Relaxed point defects in ScZr4Ge3 (I4/mcm)

Each is one defect in a periodic cell, named by the atoms that it adds and removes. Nearby atoms may have rearranged, and its site needn't be the most stable one. Unless it was free, the lattice is the bulk crystal's, which may come from another functional.

One Sc vacancy (Ge18Sc5Zr24, net moment 5.1 μB), relaxed in r2SCAN:
47
Lattice="0 10.7003 0 5.3502 -5.3502 8.2002 21.4007 0 16.4004" pbc="T T T"
Zr 2.314 0.848 2.747
Zr 3.077 6.226 2.712
Ge 5.35 5.35 4.104
Sc 5.35 0 4.177
Ge 3.67 1.68 5.547
Zr 6.218 3.044 5.499
Zr 4.482 7.656 5.499
Ge 7.03 9.02 5.547
Ge 5.35 5.35 6.83
Sc 5.35 0 7.142
Zr 6.226 -3.077 8.222
Zr 8.427 -0.876 8.222
Ge 7.087 1.737 8.213
Zr 9.852 2.314 8.187
Zr 7.664 4.502 8.187
Ge 9.006 7.045 8.16
Ge 10.7 0 9.567
Sc 10.7 5.35 9.567
Zr 9.852 -2.314 10.947
Zr 12.974 -0.876 10.912
Zr 11.549 2.314 10.947
Zr 13.736 4.502 10.947
Ge 9.006 3.656 10.973
Ge 12.395 7.045 10.973
Ge 16.051 5.35 12.304
Ge 14.371 -1.68 13.587
Zr 13.006 0.868 13.635
Zr 15.183 3.044 13.635
Zr 16.918 7.656 13.635
Zr 13.745 6.218 13.699
Sc 16.051 0 14.956
Ge 16.051 5.35 15.03
Ge 17.745 -1.695 16.361
Zr 19.086 0.848 16.387
Zr 16.899 3.036 16.387
Ge 19.663 3.613 16.413
Zr 18.324 6.226 16.422
Zr 20.525 8.427 16.422
Ge 21.401 0 17.767
Ge 19.663 -3.613 19.121
Zr 22.276 -2.273 19.112
Zr 20.525 2.273 19.112
Ge 23.138 3.613 19.121
Sc 21.401 5.35 20.192
Ge 23.081 -3.67 21.787
Zr 24.445 4.482 21.835
Zr 23.707 -0.868 21.899

One Zr vacancy (Ge18Sc6Zr23), relaxed in r2SCAN:
47
Lattice="0 10.7003 0 5.3502 -5.3502 8.2002 21.4007 0 16.4004" pbc="T T T"
Zr 2.322 0.898 2.71
Zr 3.055 6.224 2.721
Ge 5.363 5.362 4.115
Ge 3.654 1.716 5.459
Zr 6.225 3.061 5.466
Zr 4.555 7.683 5.554
Sc 5.342 0.024 6.823
Ge 5.389 5.374 6.856
Zr 8.328 -1.029 8.2
Ge 7.079 1.653 8.2
Zr 9.853 2.298 8.2
Zr 7.672 4.448 8.2
Ge 9.008 6.983 8.2
Ge 10.676 -0.012 9.555
Sc 10.716 5.342 9.575
Zr 13.01 -0.868 10.913
Zr 11.572 2.296 10.936
Zr 13.772 4.502 10.923
Ge 12.445 7.054 10.945
Zr 9.867 -2.302 10.953
Ge 9.004 3.651 10.962
Sc 10.713 -5.333 12.305
Ge 14.354 -1.699 13.638
Zr 15.217 3.049 13.647
Ge 12.465 3.682 13.565
Zr 13.022 0.898 13.691
Ge 17.795 1.704 13.656
Zr 13.756 6.224 13.679
Zr 16.923 7.646 13.664
Sc 16.066 -0.009 15.026
Ge 16.026 5.338 15.045
Ge 17.789 -1.675 16.4
Zr 19.119 0.891 16.4
Zr 16.883 3.027 16.4
Ge 19.637 3.698 16.4
Zr 18.324 6.247 16.4
Zr 20.555 8.404 16.4
Ge 21.439 0.024 17.744
Sc 21.392 5.374 17.777
Zr 20.605 2.333 19.046
Ge 19.705 -3.634 19.141
Zr 22.275 -2.289 19.134
Ge 23.165 3.682 19.235
Ge 21.413 0.012 20.486
Sc 21.414 5.367 20.496
Zr 23.71 -0.868 21.888
Zr 24.472 4.502 21.877

One Ge vacancy (Ge17Sc6Zr24, net moment 1.4 μB), relaxed in r2SCAN:
47
Lattice="0 10.7003 0 5.3502 -5.3502 8.2002 21.4007 0 16.4004" pbc="T T T"
Zr 2.271 0.844 2.715
Zr 3.045 6.219 2.741
Ge 5.35 5.349 4.118
Ge 3.642 1.708 5.467
Zr 6.211 3.046 5.477
Zr 4.488 7.654 5.472
Ge 7.057 8.995 5.463
Sc 5.349 0.002 6.834
Ge 5.347 5.351 6.896
Zr 6.192 -3.066 8.209
Zr 8.395 -0.868 8.192
Ge 7.062 1.708 8.196
Zr 9.829 2.307 8.194
Zr 7.621 4.506 8.218
Ge 8.992 7.064 8.2
Ge 10.702 0 9.567
Sc 10.699 5.35 9.567
Zr 9.829 -2.307 10.94
Zr 13.007 -0.872 10.942
Zr 11.572 2.305 10.939
Ge 8.992 3.637 10.934
Zr 13.776 4.5 10.918
Ge 12.41 7.059 10.937
Sc 10.701 5.351 12.296
Sc 16.049 10.698 12.3
Ge 14.343 -1.708 13.667
Zr 13.001 0.862 13.677
Ge 17.757 1.706 13.671
Zr 15.188 3.046 13.662
Zr 13.748 6.213 13.658
Zr 16.911 7.654 13.656
Sc 16.051 0 15.038
Ge 16.051 5.351 15.016
Ge 17.76 -1.709 16.397
Zr 19.126 0.85 16.415
Zr 16.923 3.045 16.394
Ge 19.691 3.646 16.397
Zr 18.357 6.222 16.392
Zr 20.562 8.418 16.419
Sc 21.405 5.35 17.767
Ge 19.691 -3.646 19.137
Zr 22.243 -2.284 19.125
Zr 20.562 2.282 19.116
Ge 23.112 3.643 19.138
Ge 21.398 -0.001 20.438
Zr 23.701 -0.862 21.857
Zr 24.448 4.488 21.876
